Relaxed structures from a DFT study of an O vacancy in amorphous In-Zn oxide (In:Zn = 1:1)

They can include metastable forms and reference structures, such as a clean host or a free molecule. Learned potentials proposed many of the starting structures, and made any amorphous part.

A periodic cell (In36O89Zn36, charge +2), relaxed in HSE06:
161
Lattice="12.6765 0 0 0 12.6765 0 0 0 12.6765" pbc="T T T"
O 11.412 9.042 0.048
In 7.773 3.254 0.08
Zn 12.448 10.744 0.216
Zn 6.296 10.874 0.288
Zn 1.801 1.614 0.498
O 0.842 7.249 0.589
In 1.128 5.11 0.778
O 5.628 6.809 0.878
In 4.426 5.109 0.965
Zn 11.672 7.413 1.084
O 3.578 9.549 1.336
O 9.745 0.345 1.524
Zn 11.719 0.87 1.514
Zn 7.568 6.553 1.501
O 2.068 0.051 1.625
O 8.219 4.676 1.629
Zn 2.018 8.295 1.615
O 1.768 3.149 1.819
In 3.861 11.826 1.825
O 4.716 1.194 1.9
O 7.466 2.141 1.891
O 10.923 2.967 1.893
O 9.118 9.792 1.901
O 12.198 11.64 1.944
Zn 4.731 7.937 2.146
O 5.99 11.32 2.098
Zn 10.101 4.805 2.196
Zn 6.602 0.531 2.338
O 3.219 6.587 2.295
O 10.47 6.79 2.322
Zn 9.373 1.933 2.6
Zn 3.461 2.604 2.683
O 4.844 4.059 2.708
O 0.439 5.49 2.684
In 10.26 11.32 2.682
Zn 7.131 3.661 3.135
Zn 0.99 12.471 3.139
In 0.057 3.441 3.218
O 7.657 7.176 3.304
In 9.353 8.405 3.429
O 1.541 8.839 3.394
O 12.485 1.399 3.669
O 5.001 8.82 3.799
Zn 3.187 9.647 3.89
O 10.978 4.464 4.022
In 1.977 6.283 3.965
Zn 11.576 6.339 3.956
In 6.37 10.46 4.01
O 3.771 11.562 4.048
O 10.896 9.849 4.129
O 8.635 2.626 4.277
Zn 4.866 5.16 4.266
O 6.706 12.674 4.256
Zn 0.155 9.762 4.397
O 9.891 12.502 4.436
O 3.33 1.85 4.467
O 8.195 9.788 4.723
O 1.346 4.232 4.842
O 6.645 4.668 4.754
In 4.866 0.63 4.888
O 0.824 11.706 4.903
O 9.968 7.103 5.036
In 8.025 6.238 5.126
O 0.363 6.875 5.138
O 3.798 6.285 5.32
In 11.82 0.573 5.495
In 8.2 0.971 5.465
In 10.049 3.593 5.595
In 9.733 10.819 5.766
In 2.142 2.704 5.883
In 4.823 8.209 5.885
O 2.981 9.324 5.919
O 5.817 10.133 6.018
In 2.583 11.382 6.098
O 6.3 1.993 6.319
Zn 0.395 5.313 6.306
O 6.819 7.454 6.306
Zn 11.12 7.999 6.292
O 12.63 9.216 6.277
O 10.168 1.718 6.464
Zn 6.882 3.901 6.642
O 8.705 4.805 6.608
Zn 1.561 8.167 6.658
Zn 7.744 9.15 6.683
O 0.585 1.673 6.757
O 4.346 12.561 6.773
O 11.572 4.312 6.922
O 8.122 12.135 6.931
O 11.044 11.94 6.987
O 3.579 3.412 7.141
O 9.671 9.227 7.174
O 1.781 6.154 7.409
Zn 12.289 10.59 7.514
In 3.776 5.474 7.593
In 6.134 11.421 7.568
In 4.843 1.874 7.821
O 1.382 11.532 7.795
O 4.55 7.501 7.91
O 5.942 4.992 7.99
Zn 10.053 5.512 8.001
O 11.463 6.988 7.979
In 9.686 0.508 8.242
In 6.618 7.071 8.378
In 11.97 3.049 8.469
O 6.839 9.565 8.493
In 1.158 0.787 8.61
Zn 0.595 7 8.747
O 1.707 8.643 8.677
O 8.677 6.807 8.799
O 8.377 2.04 8.851
O 3.228 1.197 8.977
In 10.255 8.319 9.098
O 11.592 1.113 9.206
Zn 3.59 8.546 9.207
O 11.837 9.96 9.347
O 1.073 2.838 9.446
O 5.923 12.249 9.486
O 10.721 4.326 9.563
O 5.411 2.516 9.739
O 3.719 4.934 9.735
In 1.269 10.407 9.759
Zn 7.008 1.206 9.92
O 3.438 10.477 9.936
O 8.955 12.182 9.96
Zn 9.255 3.162 10.099
In 2.966 3.062 10.168
In 5.886 4.497 10.18
In 7.352 10.566 10.266
Zn 10.495 10.963 10.282
O 6.409 6.541 10.401
O 1.337 12.425 10.444
In 3.719 12.49 10.445
O 9.165 9.447 10.477
O 0.766 6.536 10.58
Zn 11.72 5.533 10.821
Zn 2.695 6.219 10.918
In 8.571 6.407 10.909
O 10.549 7.055 10.859
Zn 12.3 0.573 11.044
O 7.959 4.396 10.96
O 3.747 7.826 11.084
Zn 0.28 8.16 11.593
O 5.846 9.6 11.602
O 3.229 1.732 11.755
Zn 5.75 7.684 11.787
O 1.298 9.851 11.845
O 11.108 11.909 11.842
O 7.06 1.279 11.914
O 9.597 2.32 11.906
In 3.599 9.761 11.927
In 9.132 0.23 12.132
O 2.829 4.878 12.346
O 8.069 11.099 12.279
O 5.624 3.783 12.403
O 4.466 11.92 12.364
O 12.609 1.626 12.625
In 5.128 1.697 12.588
Zn 11.259 3.062 12.607
O 11.952 4.815 12.582
O 8.146 7.521 12.603
In 9.309 9.244 12.589

A periodic cell (In36O89Zn36, charge +2), relaxed in r2SCAN:
161
Lattice="12.6765 0 0 0 12.6765 0 0 0 12.6765" pbc="T T T"
In 7.816 3.183 0.028
In 5.268 1.572 0.222
O 11.523 9.283 0.162
Zn 12.593 11.037 0.192
Zn 1.808 1.542 0.499
Zn 10.361 5.767 0.667
Zn 6.97 10.303 0.726
In 1.027 5.275 0.835
O 0.834 7.427 0.839
O 5.629 6.531 0.949
In 4.306 4.904 1.047
O 8.748 4.684 1.255
Zn 7.58 6.291 1.433
O 3.616 9.67 1.417
O 2.017 12.608 1.514
O 9.269 0.133 1.649
Zn 2.386 8.203 1.603
O 7.058 2.248 1.788
O 11.173 2.738 1.763
O 1.725 3.119 1.812
Zn 12.003 8.27 1.837
O 8.816 9.6 1.752
In 3.95 11.804 1.81
O 12.02 11.87 1.877
O 10.512 6.991 2.124
O 6.198 11.345 2.09
Zn 11.093 0.913 2.209
O 4.6 1.119 2.215
Zn 7.418 0.378 2.311
O 3.264 6.468 2.341
Zn 5.127 7.447 2.526
In 10.191 11.027 2.512
Zn 9.581 3.485 2.635
O 0.369 5.475 2.737
Zn 3.255 2.465 2.783
O 4.661 3.916 2.896
Zn 0.917 12.478 3.034
In 0.089 3.399 3.22
O 7.457 6.997 3.219
Zn 6.684 3.331 3.346
In 9.204 8.257 3.34
O 11.252 9.347 3.364
O 1.631 8.599 3.458
O 12.481 1.37 3.738
Zn 11.345 6.137 3.735
Zn 3.246 9.576 3.814
O 5.053 8.73 3.853
O 10.884 4.249 3.954
In 1.83 6.421 4.018
In 6.324 10.507 4.022
O 3.973 11.424 4.014
O 6.848 0.047 4.226
O 8.514 2.757 4.173
O 10.21 12.16 4.329
Zn 0.225 9.698 4.388
O 3.078 1.601 4.541
Zn 4.58 4.987 4.498
In 4.901 0.682 4.619
O 8.262 9.789 4.571
O 6.435 4.613 4.832
O 0.882 11.594 4.781
O 1.295 4.261 4.885
O 9.819 6.978 4.948
In 7.883 6.119 5.106
O 12.664 6.779 5.078
O 3.633 6.349 5.373
In 11.852 0.434 5.487
In 8.093 1.134 5.532
In 9.984 3.573 5.65
In 2.079 2.721 5.946
In 4.769 8.176 5.939
O 2.996 9.373 5.911
In 9.54 10.929 5.852
In 2.673 11.469 6.013
Zn 11.199 7.803 6.118
O 5.944 10.054 6.059
O 6.295 2.077 6.246
O 10.069 1.608 6.315
Zn 0.325 5.33 6.315
O 6.756 7.376 6.336
O 12.611 9.17 6.252
Zn 7.678 9.067 6.607
O 4.48 12.576 6.619
O 0.502 1.637 6.705
O 8.616 4.779 6.667
O 3.738 3.548 6.813
Zn 6.755 3.953 6.761
Zn 1.627 8.3 6.801
O 8.099 12.16 6.921
O 11.46 4.365 6.953
O 9.617 9.15 6.956
O 11.035 11.883 7.041
O 1.656 6.264 7.425
Zn 12.352 10.568 7.503
In 6.119 11.406 7.605
In 4.772 1.921 7.739
In 3.644 5.479 7.705
O 1.417 11.529 7.721
Zn 9.979 5.53 8.017
O 4.46 7.533 7.984
O 5.833 5.054 8.067
O 11.404 7.033 8.054
In 9.77 0.504 8.264
In 1.214 0.822 8.53
In 11.99 3.159 8.521
In 6.539 7.114 8.459
O 6.876 9.476 8.569
O 8.494 2.046 8.817
Zn 0.544 7.108 8.837
O 1.738 8.688 8.768
O 3.249 1.142 8.869
O 8.673 6.835 8.87
In 10.154 8.478 8.866
O 1.284 3.058 8.995
O 11.665 1.208 9.163
Zn 3.642 8.64 9.322
O 11.858 9.976 9.336
O 6.027 12.183 9.536
O 5.598 2.443 9.56
O 10.724 4.445 9.63
O 3.546 4.891 9.818
In 1.334 10.488 9.803
Zn 7.076 1.202 9.881
O 9.036 12.135 9.941
O 3.529 10.55 9.984
Zn 9.305 3.155 10.114
In 5.714 4.393 10.226
In 7.361 10.545 10.365
Zn 10.579 10.969 10.385
O 1.383 12.512 10.404
O 6.266 6.483 10.458
O 9.281 9.366 10.456
In 3.794 12.663 10.478
In 2.401 3.253 10.718
O 0.698 6.69 10.717
Zn 11.696 5.66 10.83
O 7.877 4.291 10.889
Zn 2.713 6.335 10.947
In 8.388 6.316 10.908
Zn 12.402 0.75 11.005
O 3.755 7.908 11.215
O 10.301 6.817 11.594
O 3.376 1.79 11.843
O 0.556 2.297 11.846
Zn 0.348 8.309 11.834
O 11.238 12.136 11.803
O 7.153 1.242 11.895
O 9.735 2.295 11.888
Zn 5.76 7.637 11.946
O 5.962 9.576 11.865
O 1.354 10.007 11.894
In 3.793 9.93 12.007
In 9.164 0.213 12.128
O 8.309 10.973 12.219
O 2.664 4.878 12.334
O 5.56 3.72 12.435
O 4.484 12.062 12.386
Zn 11.486 2.911 12.533
In 9.507 8.87 12.505
O 11.895 4.812 12.595
O 7.902 7.497 12.601

A periodic cell (In36O89Zn36, charge +2), relaxed in HSE06:
161
Lattice="12.6765 0 0 0 12.6765 0 0 0 12.6765" pbc="T T T"
In 7.835 3.19 0.044
O 11.466 9.303 0.133
In 5.261 1.628 0.154
Zn 12.574 11.043 0.191
Zn 1.807 1.524 0.554
Zn 10.331 5.769 0.689
Zn 6.991 10.332 0.701
O 0.739 7.445 0.823
In 1.019 5.322 0.864
O 5.587 6.623 0.938
In 4.312 4.978 1.015
O 8.722 4.698 1.274
O 3.712 9.542 1.37
Zn 7.523 6.341 1.472
O 2.031 12.547 1.522
Zn 2.226 8.323 1.56
O 9.259 0.112 1.654
O 8.832 9.582 1.749
O 7.108 2.285 1.804
O 11.16 2.715 1.818
O 1.736 3.094 1.842
Zn 11.919 8.291 1.807
In 3.985 11.815 1.782
O 12.016 11.859 1.89
O 4.608 1.147 2.083
O 6.211 11.345 2.078
O 3.147 6.503 2.227
O 10.519 6.973 2.158
Zn 4.792 7.761 2.245
Zn 7.402 0.408 2.308
Zn 11.066 0.892 2.289
In 10.186 11.016 2.501
Zn 9.574 3.508 2.662
Zn 3.338 2.513 2.756
O 4.698 3.998 2.83
O 0.379 5.458 2.758
Zn 0.92 12.464 3.042
In 0.1 3.384 3.228
Zn 6.703 3.365 3.343
O 7.587 6.959 3.263
In 9.234 8.257 3.365
O 11.249 9.355 3.364
O 1.649 8.656 3.451
O 12.507 1.359 3.767
Zn 11.357 6.126 3.766
O 5.054 8.742 3.827
Zn 3.247 9.621 3.892
O 4.01 11.438 3.947
O 10.899 4.237 3.987
In 1.834 6.453 3.977
In 6.334 10.494 3.998
O 6.837 0.068 4.232
O 8.515 2.766 4.22
O 10.273 12.141 4.315
Zn 4.648 5.115 4.393
Zn 0.217 9.712 4.392
O 3.193 1.675 4.514
O 8.277 9.814 4.553
In 4.899 0.62 4.678
O 6.442 4.625 4.842
O 0.931 11.591 4.808
O 1.298 4.224 4.883
O 9.858 6.991 4.989
In 7.929 6.106 5.123
O 0.043 6.78 5.083
O 3.618 6.394 5.278
In 11.875 0.431 5.506
In 8.062 1.161 5.56
In 10.011 3.553 5.675
In 9.535 10.959 5.835
In 2.117 2.7 5.909
In 4.797 8.154 5.9
O 3.025 9.378 5.943
O 5.958 10.044 6.034
Zn 11.233 7.801 6.131
In 2.64 11.439 6.113
O 10.065 1.591 6.312
O 6.271 2.058 6.311
Zn 0.361 5.303 6.292
O 6.774 7.362 6.329
O 12.63 9.172 6.253
Zn 7.69 9.059 6.59
O 4.449 12.512 6.621
O 0.582 1.589 6.692
O 8.636 4.761 6.667
Zn 6.742 3.956 6.753
Zn 1.639 8.274 6.79
O 3.678 3.511 6.929
O 8.097 12.164 6.894
O 11.496 4.337 6.974
O 9.62 9.194 6.958
O 11.033 11.887 7.036
O 1.677 6.235 7.437
Zn 12.314 10.544 7.522
In 6.133 11.376 7.587
In 4.758 1.913 7.794
In 3.642 5.449 7.758
O 1.373 11.508 7.773
O 4.463 7.508 7.941
Zn 9.993 5.522 8.024
O 5.821 5.043 8.075
O 11.392 7.041 8.059
In 9.78 0.503 8.264
In 6.539 7.104 8.442
In 1.212 0.818 8.542
In 12.015 3.177 8.563
O 6.883 9.445 8.551
O 3.259 1.026 8.839
O 8.514 2.029 8.839
Zn 0.537 7.098 8.825
In 10.124 8.476 8.845
O 1.728 8.676 8.755
O 8.673 6.823 8.87
O 11.676 1.221 9.145
O 1.28 3.01 9.082
Zn 3.634 8.632 9.275
O 11.851 9.946 9.355
O 6.108 12.144 9.492
O 5.595 2.439 9.591
O 10.732 4.435 9.644
In 1.318 10.456 9.816
Zn 7.075 1.183 9.878
O 3.543 4.88 9.857
O 9.075 12.129 9.933
O 3.502 10.538 9.972
Zn 9.31 3.141 10.139
In 5.718 4.387 10.232
In 7.388 10.549 10.33
O 6.287 6.464 10.428
O 9.269 9.347 10.444
Zn 10.582 10.948 10.41
O 1.365 12.492 10.413
In 3.641 12.645 10.532
O 0.679 6.685 10.707
In 2.362 3.287 10.798
O 7.883 4.284 10.907
Zn 11.686 5.646 10.872
Zn 2.695 6.348 10.95
In 8.395 6.299 10.899
Zn 12.392 0.767 10.996
O 3.777 7.902 11.162
O 10.288 6.803 11.609
O 3.357 1.786 11.837
Zn 0.273 8.312 11.805
O 6.006 9.576 11.83
O 11.24 12.148 11.803
O 7.147 1.257 11.907
O 0.545 2.275 11.897
O 9.738 2.286 11.917
Zn 5.8 7.636 11.895
O 1.329 9.98 11.899
In 3.856 9.899 11.961
In 9.178 0.213 12.136
O 8.33 10.979 12.192
O 5.545 3.761 12.423
O 2.629 4.893 12.351
O 4.424 11.996 12.356
In 9.466 8.866 12.491
Zn 11.49 2.91 12.601
O 11.895 4.813 12.638
O 7.901 7.469 12.587

A periodic cell (In36O89Zn36, charge +2), relaxed in r2SCAN:
161
Lattice="12.6765 0 0 0 12.6765 0 0 0 12.6765" pbc="T T T"
Zn 11.201 3.037 0.022
O 11.902 4.799 0.016
Zn 12.581 10.871 0.177
O 11.679 9.133 0.293
Zn 1.817 1.746 0.428
O 8.707 5.096 0.621
Zn 10.457 5.952 0.714
O 1.104 7.261 0.699
Zn 6.987 10.158 0.749
In 1.108 5.145 0.876
O 5.624 6.608 0.94
In 4.384 4.916 1.026
Zn 11.863 0.785 1.243
Zn 7.613 6.476 1.36
O 3.464 9.742 1.474
Zn 2.557 8.056 1.592
O 9.001 0.266 1.656
O 8.942 9.777 1.745
O 2.281 0.415 1.821
O 1.7 3.234 1.843
In 4.016 11.851 1.803
O 4.994 1.111 1.948
O 7.498 2.496 1.873
Zn 12.408 8.112 1.897
O 11.129 2.412 1.95
O 12.183 11.764 1.96
O 6.114 11.193 2.073
Zn 7.006 0.429 2.189
O 10.657 7.235 2.165
O 3.363 6.465 2.538
Zn 9.354 2.119 2.598
Zn 3.345 2.303 2.619
Zn 5.308 7.439 2.614
In 10.12 11.394 2.56
O 4.696 3.847 2.822
O 0.29 5.62 2.758
Zn 1.087 0.017 3.221
In 12.659 3.439 3.219
O 7.483 7.114 3.18
O 1.26 8.678 3.215
In 9.233 8.451 3.345
Zn 6.79 3.436 3.359
Zn 11.232 6.114 3.707
Zn 3.09 9.587 3.659
O 4.928 8.73 3.87
O 10.823 9.877 3.92
O 10.911 4.275 3.995
O 3.953 11.452 4.032
In 1.834 6.341 4.067
In 6.189 10.512 4.07
O 6.779 0.013 4.183
O 0.297 1.595 4.177
O 8.494 2.639 4.306
Zn 4.558 5.013 4.345
Zn 0.086 9.883 4.322
O 3.238 1.639 4.437
O 9.965 12.526 4.412
O 8.108 9.797 4.645
In 4.972 0.714 4.835
O 1.302 4.308 4.833
O 6.439 4.702 4.771
O 0.899 11.645 4.815
O 9.885 7.04 4.886
In 7.896 6.222 5.09
In 8.203 0.936 5.477
O 3.646 6.241 5.461
O 0.384 6.943 5.46
In 11.751 0.644 5.559
In 9.93 3.612 5.622
In 1.966 2.602 5.722
O 2.84 9.297 5.712
In 9.749 10.772 5.678
In 4.678 8.167 5.951
In 2.679 11.393 5.998
O 5.771 10.061 6.119
Zn 11.142 7.827 6.178
O 12.365 9.348 6.174
O 6.276 2.011 6.255
O 6.739 7.429 6.324
Zn 0.342 5.214 6.359
O 10.07 1.717 6.464
O 8.584 4.859 6.62
Zn 1.337 8.368 6.576
Zn 7.629 9.156 6.605
Zn 6.785 3.917 6.664
O 4.412 12.552 6.73
O 0.451 1.801 6.917
O 3.527 3.349 6.921
O 8.093 12.065 6.923
O 11.394 4.377 6.982
O 9.557 9.142 7.01
O 10.99 11.936 6.968
Zn 12.295 10.665 7.514
In 3.645 5.388 7.603
In 4.753 1.873 7.742
In 6.129 11.387 7.651
O 1.423 11.509 7.712
O 1.562 5.522 7.821
O 5.85 5 7.986
O 4.459 7.465 7.963
Zn 9.982 5.523 8.06
O 11.395 7.05 8.05
In 9.642 0.47 8.249
In 6.576 7.092 8.434
In 12.021 3.132 8.503
O 1.675 8.565 8.539
In 1.111 0.751 8.599
O 6.854 9.49 8.606
Zn 0.593 6.91 8.736
O 8.334 2.018 8.816
O 3.152 1.209 8.937
In 10.135 8.458 8.917
O 8.684 6.81 8.951
O 11.5 1.151 9.179
Zn 3.555 8.507 9.274
O 11.82 10.036 9.331
O 5.894 12.21 9.554
O 5.348 2.466 9.672
O 0.957 2.728 9.683
O 10.726 4.394 9.654
In 1.274 10.344 9.728
O 3.673 4.939 9.781
Zn 6.948 1.214 9.876
O 3.444 10.425 9.899
Zn 9.283 3.117 10.039
O 8.958 12.148 9.971
In 5.8 4.461 10.14
In 2.891 3.076 10.186
In 7.313 10.496 10.412
Zn 10.526 11.021 10.386
O 1.279 12.373 10.411
In 3.664 12.489 10.385
O 6.31 6.527 10.459
O 9.312 9.416 10.504
O 7.854 4.29 10.717
O 0.684 6.627 10.663
Zn 12.26 0.682 10.937
Zn 11.703 5.595 10.855
Zn 2.658 6.23 10.973
In 8.421 6.303 11.058
O 3.679 7.862 11.181
O 10.383 6.903 11.566
O 3.234 1.787 11.766
Zn 0.393 8.182 11.81
O 1.361 9.917 11.839
O 7.078 1.292 11.875
O 9.621 2.304 11.887
Zn 5.682 7.664 11.883
O 5.84 9.593 11.876
In 3.675 9.876 12.004
O 11.134 12.043 11.957
In 9.02 0.233 12.129
O 8.189 11.013 12.229
O 4.27 12.006 12.322
O 5.589 3.722 12.391
O 2.779 4.874 12.382
O 0.019 1.741 12.459
In 9.641 8.934 12.548
In 5.143 1.584 12.581
In 7.774 3.316 12.639
O 7.901 7.763 12.576

A periodic cell (In36O89Zn36, charge +2), relaxed in HSE06:
161
Lattice="12.6765 0 0 0 12.6765 0 0 0 12.6765" pbc="T T T"
Zn 11.208 3.022 0.047
O 11.908 4.786 0.041
Zn 12.556 10.852 0.171
O 11.679 9.104 0.28
Zn 1.818 1.738 0.419
O 1.118 7.249 0.713
Zn 6.984 10.187 0.729
O 8.7 5 0.822
Zn 10.416 5.892 0.75
In 1.106 5.137 0.897
O 5.615 6.623 0.945
In 4.403 4.928 1.03
Zn 11.842 0.776 1.235
Zn 7.6 6.455 1.359
O 3.462 9.745 1.456
O 9.02 0.249 1.638
Zn 2.561 8.047 1.626
O 8.968 9.761 1.717
O 2.282 0.41 1.821
O 1.687 3.222 1.847
In 4.013 11.852 1.783
O 4.969 1.11 1.909
O 7.48 2.447 1.88
Zn 12.412 8.087 1.889
O 11.135 2.406 1.968
O 12.167 11.755 1.951
O 6.114 11.199 2.073
Zn 6.994 0.429 2.183
O 10.662 7.222 2.177
Zn 9.35 2.103 2.594
Zn 3.346 2.302 2.621
O 3.384 6.474 2.592
Zn 5.33 7.455 2.63
In 10.118 11.387 2.552
O 4.706 3.858 2.803
O 0.313 5.602 2.775
Zn 1.081 0.006 3.218
In 12.673 3.422 3.234
O 7.482 7.139 3.182
O 1.268 8.681 3.213
In 9.236 8.458 3.337
Zn 6.801 3.432 3.355
Zn 11.238 6.105 3.717
Zn 3.087 9.605 3.671
O 4.929 8.75 3.882
O 10.81 9.891 3.921
O 10.954 4.268 4.038
O 3.972 11.464 4.02
In 1.841 6.32 4.085
In 6.181 10.524 4.068
O 6.761 0.03 4.185
O 0.276 1.571 4.177
O 8.503 2.647 4.31
Zn 4.57 5.032 4.322
Zn 0.086 9.883 4.318
O 9.95 12.536 4.4
O 3.27 1.692 4.461
O 8.105 9.818 4.622
In 4.954 0.69 4.84
O 1.314 4.29 4.85
O 6.453 4.723 4.753
O 0.965 11.605 4.791
O 9.874 7.053 4.878
In 7.897 6.24 5.081
O 0.384 6.935 5.446
In 8.191 0.948 5.464
O 3.661 6.233 5.477
In 11.717 0.682 5.561
In 9.93 3.622 5.63
In 1.977 2.603 5.748
O 2.858 9.298 5.728
In 9.737 10.796 5.655
In 4.681 8.172 5.947
In 2.682 11.377 6.015
O 5.779 10.072 6.117
Zn 11.143 7.841 6.166
O 12.374 9.347 6.17
O 6.261 2.021 6.256
O 6.741 7.437 6.319
Zn 0.349 5.215 6.37
O 10.049 1.729 6.461
Zn 6.782 3.938 6.646
O 8.591 4.875 6.601
Zn 1.342 8.365 6.572
Zn 7.627 9.167 6.581
O 4.407 12.543 6.724
O 0.459 1.785 6.906
O 10.981 11.954 6.939
O 8.086 12.094 6.911
O 3.49 3.338 7.001
O 11.405 4.361 6.998
O 9.553 9.174 6.988
Zn 12.287 10.683 7.492
In 3.648 5.395 7.614
In 6.147 11.392 7.644
In 4.757 1.865 7.734
O 1.42 11.514 7.709
O 1.583 5.586 7.805
O 5.848 5.008 7.989
O 11.377 7.074 8.049
O 4.466 7.476 7.955
Zn 10.001 5.532 8.063
In 9.636 0.481 8.248
In 6.565 7.089 8.412
In 12.014 3.119 8.515
O 1.661 8.582 8.544
In 1.123 0.753 8.587
O 6.874 9.513 8.6
O 8.349 2.02 8.849
Zn 0.58 6.93 8.752
O 3.174 1.171 8.932
O 8.677 6.836 8.925
In 10.118 8.496 8.88
O 11.499 1.157 9.169
Zn 3.538 8.507 9.269
O 11.806 10.051 9.308
O 5.892 12.212 9.532
O 0.99 2.728 9.627
O 5.348 2.486 9.65
O 10.733 4.389 9.657
In 1.261 10.353 9.719
O 3.677 4.919 9.795
Zn 6.941 1.216 9.88
O 3.429 10.423 9.902
O 8.963 12.137 9.951
In 2.925 3.038 10.127
Zn 9.277 3.132 10.075
In 5.808 4.466 10.144
O 6.303 6.535 10.429
In 7.316 10.492 10.403
Zn 10.512 11.005 10.397
O 1.274 12.376 10.386
In 3.673 12.466 10.376
O 9.322 9.38 10.521
O 0.676 6.614 10.668
O 7.859 4.327 10.769
Zn 12.261 0.666 10.928
Zn 11.697 5.583 10.89
Zn 2.658 6.212 10.989
In 8.407 6.344 10.999
O 3.67 7.862 11.176
O 10.343 6.839 11.612
O 3.243 1.808 11.753
Zn 0.428 8.173 11.82
O 1.35 9.92 11.816
O 7.065 1.304 11.875
O 9.609 2.304 11.912
Zn 5.671 7.66 11.874
O 5.842 9.588 11.864
O 11.123 12.043 11.949
In 3.669 9.869 11.997
In 9.012 0.237 12.118
O 8.167 11.037 12.2
O 4.243 11.991 12.306
O 5.599 3.735 12.392
O 2.789 4.913 12.439
O 0.015 1.723 12.455
In 5.137 1.611 12.571
O 7.907 7.718 12.562
In 9.655 8.868 12.553
In 7.771 3.316 12.668

A periodic cell (In36O89Zn36, charge +2), relaxed in r2SCAN:
161
Lattice="12.6765 0 0 0 12.6765 0 0 0 12.6765" pbc="T T T"
In 7.816 3.186 0.058
O 8.569 7.035 0.068
O 11.504 9.319 0.104
Zn 12.582 11.061 0.222
In 5.257 1.634 0.255
Zn 1.805 1.495 0.532
In 0.876 5.366 0.74
Zn 10.123 5.808 0.771
O 0.735 7.479 0.793
Zn 6.983 10.278 0.758
O 5.639 6.658 0.886
In 4.272 5 1.038
O 8.639 4.595 1.421
O 3.72 9.526 1.388
Zn 7.47 6.266 1.516
O 1.95 12.473 1.46
Zn 2.233 8.307 1.555
O 9.228 0.142 1.682
O 8.804 9.532 1.655
O 6.976 2.227 1.787
O 11.21 2.717 1.759
O 1.751 3.028 1.822
Zn 11.942 8.353 1.799
In 3.931 11.771 1.802
O 11.935 11.826 1.928
O 6.167 11.327 2.092
Zn 11.094 0.891 2.218
O 4.543 1.093 2.19
O 3.222 6.552 2.233
O 10.607 6.971 2.186
Zn 4.859 7.798 2.23
Zn 7.363 0.372 2.299
In 10.049 11.037 2.623
Zn 9.637 3.438 2.669
O 0.426 5.438 2.701
Zn 3.301 2.511 2.812
O 4.68 3.983 2.847
Zn 0.882 12.442 3.025
In 0.146 3.37 3.207
Zn 6.737 3.351 3.337
O 7.548 6.998 3.265
In 9.261 8.227 3.312
O 1.645 8.651 3.445
O 11.24 9.381 3.354
O 12.495 1.353 3.753
Zn 11.418 6.12 3.765
O 5.079 8.768 3.825
Zn 3.25 9.591 3.893
O 10.944 4.232 3.959
In 1.875 6.425 3.963
In 6.419 10.476 4.009
O 3.902 11.444 4.001
O 6.841 0.028 4.222
O 8.544 2.721 4.176
O 8.457 9.97 4.317
Zn 4.665 5.082 4.424
Zn 0.207 9.707 4.381
O 10.155 12.249 4.406
In 4.9 0.644 4.625
O 3.125 1.635 4.559
O 6.475 4.607 4.828
O 0.865 11.597 4.8
O 1.333 4.259 4.87
O 9.876 6.988 4.977
In 7.936 6.125 5.128
O 0.075 6.804 5.058
O 3.661 6.384 5.305
In 11.855 0.436 5.513
In 8.142 1.086 5.503
In 10.02 3.557 5.643
In 4.835 8.168 5.901
In 9.537 10.901 5.896
In 2.093 2.724 5.954
O 3.048 9.374 5.957
O 6.103 10.02 6.039
In 2.643 11.468 6.038
Zn 11.212 7.819 6.138
O 6.321 2.036 6.263
Zn 0.363 5.338 6.288
O 6.797 7.381 6.348
O 12.621 9.182 6.251
O 10.092 1.623 6.358
O 8.641 4.751 6.649
O 4.481 12.526 6.611
O 0.511 1.651 6.731
Zn 6.793 3.909 6.747
Zn 1.635 8.286 6.779
O 3.732 3.525 6.872
O 11.505 4.364 6.929
Zn 7.705 9.04 6.896
O 8.1 12.152 6.942
O 9.617 9.158 7.056
O 11.034 11.879 7.072
O 1.697 6.248 7.42
Zn 12.33 10.545 7.537
In 6.102 11.413 7.59
In 3.654 5.443 7.731
O 1.394 11.524 7.746
In 4.798 1.913 7.757
Zn 10.017 5.532 7.959
O 11.456 7.011 7.985
O 4.474 7.493 7.955
O 5.849 4.991 8.082
In 9.762 0.53 8.268
In 6.52 7.02 8.447
In 12.016 3.15 8.495
In 1.221 0.82 8.556
O 6.737 9.504 8.62
O 8.643 6.818 8.749
O 3.268 1.078 8.833
O 8.463 2.069 8.801
Zn 0.566 7.079 8.823
O 1.721 8.69 8.756
O 1.297 3.046 9.044
In 10.245 8.38 9.021
O 11.665 1.219 9.182
Zn 3.642 8.668 9.231
O 11.861 9.984 9.389
O 6.008 12.204 9.537
O 5.572 2.421 9.608
O 10.71 4.418 9.593
In 1.337 10.494 9.823
Zn 7.085 1.206 9.897
O 3.581 4.882 9.857
O 3.536 10.543 9.953
O 9.02 12.221 9.972
Zn 9.315 3.119 10.115
In 5.742 4.369 10.26
Zn 10.552 11.032 10.348
O 9.169 9.48 10.396
In 7.304 10.597 10.38
O 1.384 12.524 10.437
O 6.382 6.467 10.479
In 3.813 12.666 10.481
O 0.724 6.651 10.712
In 2.388 3.267 10.779
Zn 11.668 5.681 10.756
In 8.53 6.272 10.791
O 7.917 4.282 10.91
Zn 2.693 6.326 10.919
O 10.482 7.195 10.876
Zn 12.403 0.785 11.027
O 3.743 7.904 11.131
Zn 0.256 8.321 11.749
Zn 5.617 7.589 11.812
O 11.239 12.157 11.81
O 7.125 1.275 11.911
O 3.376 1.77 11.863
O 0.541 2.346 11.888
O 9.725 2.308 11.913
O 6.023 9.476 11.901
O 1.371 9.977 11.913
In 3.797 9.912 11.972
In 9.165 0.233 12.156
O 8.243 11.041 12.228
O 5.536 3.792 12.448
O 2.582 4.899 12.354
In 9.505 8.944 12.404
O 4.448 11.977 12.377
Zn 11.464 2.973 12.539
O 11.65 4.947 12.581
